Relaxed surfaces of Hf2Sn (C2/m)

Miller indices refer to the conventional cell with roughly a = 14.3 Å, b = 14.6 Å, c = 10.2 Å, beta = 91.6°. A slab's termination, or an adsorbate's site, needn't be the most stable one. Unless it was free, the lattice is the bulk crystal's, which may come from another functional.

A (201) slab (64 Hf and 32 Sn atoms), relaxed in r2SCAN:
96
Lattice="14.5553 0 0 7.1351 12.6865 0 0 0 26.4498" pbc="T T F"
Hf 11.846 4.518 7.518
Hf 9.759 8.155 7.541
Hf 16.765 12.578 7.627
Sn 11.71 1.676 8.435
Sn 7.21 9.382 8.494
Sn 7.211 0.938 8.698
Sn 14.516 5.041 8.698
Sn 11.544 10.186 8.702
Sn 4.361 5.88 8.807
Sn 2.889 1.692 8.879
Sn 17.389 10.077 8.914
Hf 12.688 7.428 9.016
Hf 9.049 3.249 9.144
Hf 10.098 5.899 9.176
Hf 7.269 6.198 9.204
Hf 16.031 7.496 9.244
Hf 14.449 10.372 9.23
Hf 20.008 11.686 9.174
Hf 8.807 11.765 9.229
Hf 14.556 1.819 9.281
Hf 5.543 3.264 9.317
Hf 4.862 0 10.202
Hf 16.923 4.23 10.206
Hf 4.91 8.441 10.151
Hf 9.707 0.029 10.326
Hf 12.096 4.116 10.3
Hf 9.537 8.511 10.311
Hf 12.729 0.867 11.715
Sn 11.575 6.752 11.698
Hf 7.04 10.7 11.709
Hf 18.693 10.866 11.726
Hf 7.258 2.13 11.784
Sn 14.481 3.287 11.841
Hf 5.444 5.28 11.838
Hf 14.501 6.328 11.768
Sn 17.398 6.75 11.772
Hf 15.927 9.316 11.825
Hf 12.621 9.501 11.755
Sn 9.998 11.017 11.833
Sn 14.374 11.813 11.821
Hf 1.782 1.039 11.937
Sn 10.124 2.538 11.851
Sn 4.354 2.556 11.932
Hf 8.825 5.162 11.874
Sn 7.18 7.594 11.853
Hf 12.048 4.268 13.23
Hf 9.643 8.419 13.219
Hf 19.317 8.479 13.197
Hf 16.853 12.665 13.185
Hf 4.838 0.021 13.265
Hf 2.373 4.208 13.253
Sn 17.337 10.13 14.518
Hf 19.908 11.648 14.513
Sn 7.316 0.874 14.629
Sn 11.692 1.669 14.617
Hf 5.763 3.371 14.625
Sn 14.51 5.093 14.597
Hf 16.246 7.407 14.612
Hf 12.865 7.524 14.575
Sn 7.209 9.399 14.608
Sn 11.566 10.148 14.599
Hf 2.998 1.821 14.724
Hf 14.65 1.986 14.741
Hf 9.069 3.185 14.695
Sn 4.292 5.937 14.677
Hf 7.19 6.359 14.681
Hf 14.432 10.557 14.665
Hf 8.961 11.82 14.735
Sn 10.115 5.934 14.752
Hf 12.153 4.176 16.139
Hf 9.594 8.571 16.15
Hf 11.983 12.657 16.124
Hf 9.693 0 16.247
Hf 4.767 8.456 16.244
Hf 16.78 4.245 16.299
Hf 16.147 9.423 17.132
Hf 12.883 0.921 17.221
Hf 7.241 2.315 17.22
Hf 5.66 5.191 17.206
Hf 14.421 6.488 17.246
Hf 7.134 10.868 17.169
Hf 1.682 1.001 17.275
Hf 11.592 6.788 17.273
Hf 12.641 9.438 17.306
Hf 9.002 5.259 17.434
Sn 4.301 2.61 17.536
Sn 17.329 6.806 17.643
Sn 18.801 10.994 17.571
Sn 10.146 2.501 17.748
Sn 7.175 7.646 17.752
Sn 14.479 11.749 17.752
Sn 14.48 3.304 17.956
Sn 9.981 11.01 18.015
Hf 4.925 0.108 18.823
Hf 11.931 4.532 18.909
Hf 9.844 8.168 18.932

A (11-1) slab (64 Hf and 32 Sn atoms), relaxed in r2SCAN:
96
Lattice="10.2102 0 0 -0.6061 14.2039 0 0 0 28.3712" pbc="T T F"
Hf 1.92 7.39 7.421
Sn 4.527 2.147 7.614
Sn 8.914 2.515 7.579
Sn 0.778 11.442 7.583
Sn 5.14 12.106 7.602
Sn 7.791 6.854 7.745
Hf 3.125 4.763 8.129
Hf 4.803 7.097 8.14
Hf 6.434 9.492 8.121
Hf 8.055 11.807 8.126
Hf -0.528 14.121 8.127
Hf 1.597 2.322 8.158
Hf 6.789 3.99 8.831
Hf -0.062 5.408 8.766
Hf 2.978 9.964 8.849
Hf 2.912 13.533 8.831
Hf 6.674 0.624 8.964
Hf -0.136 8.744 8.981
Hf 2.283 7.126 10.313
Hf 4.207 2.254 10.548
Hf 9.25 2.325 10.533
Sn 4.84 5.301 10.501
Sn 8.045 10.118 10.533
Hf 0.432 11.777 10.526
Sn 1.591 0.604 10.551
Sn 1.665 4.02 10.613
Sn 4.958 8.769 10.562
Hf 5.477 11.83 10.552
Sn 8.099 13.482 10.554
Hf 7.525 6.99 10.748
Hf 3.06 13.459 12.092
Hf 6.77 4.105 12.314
Hf 9.884 5.356 12.326
Hf -0.331 8.75 12.339
Hf 3.052 10.049 12.301
Hf 6.875 0.511 12.403
Hf 4.915 7.028 12.937
Hf 1.668 2.293 12.989
Hf 3.331 4.637 12.99
Hf 6.507 9.403 12.968
Hf 8.102 11.773 13.016
Hf -0.562 14.141 13.014
Sn 1.99 7.286 13.264
Sn 4.553 1.942 13.41
Sn 8.958 2.541 13.395
Sn 0.864 11.599 13.389
Sn 5.192 12.016 13.431
Hf 7.747 6.833 13.596
Hf 2.354 0.118 14.776
Sn 4.303 9.139 14.94
Sn 1.143 4.41 14.976
Sn 5.548 5.009 14.962
Sn 8.631 9.556 14.982
Sn 7.505 13.868 15.107
Hf 6.77 2.313 15.381
Hf 8.433 4.658 15.382
Hf -0.153 7.014 15.357
Hf 1.394 9.382 15.355
Hf 2.988 11.751 15.403
Hf 4.58 14.126 15.434
Hf 0.217 1.595 16.045
Hf 3.226 6.44 15.969
Hf -0.385 12.405 16.032
Hf 3.331 2.846 16.057
Hf 6.443 11.106 16.07
Hf 6.435 7.695 16.28
Hf 1.97 14.164 17.623
Sn 8.436 2.931 17.758
Hf 0.851 4.625 17.838
Hf 5.894 4.696 17.823
Sn 8.51 6.347 17.82
Sn 1.396 7.672 17.817
Hf 4.018 9.325 17.819
Hf 9.063 9.378 17.845
Sn 1.45 11.037 17.838
Sn 4.537 12.386 17.809
Sn 5.261 1.65 17.87
Hf 7.212 14.029 18.058
Hf 3.427 6.327 19.407
Hf 9.631 12.411 19.39
Hf 3.312 2.961 19.54
Hf 6.583 7.621 19.541
Hf 6.517 11.191 19.523
Hf -0.047 1.543 19.605
Hf 6.976 2.188 20.242
Hf 8.504 4.629 20.213
Hf -0.187 7.034 20.245
Hf 1.44 9.347 20.245
Hf 4.692 14.058 20.231
Hf 3.061 11.663 20.25
Sn 2.31 0.097 20.626
Sn 1.187 4.436 20.793
Sn 5.574 4.804 20.757
Sn 4.355 9.049 20.769
Sn 8.717 9.713 20.788
Hf 7.575 13.765 20.95
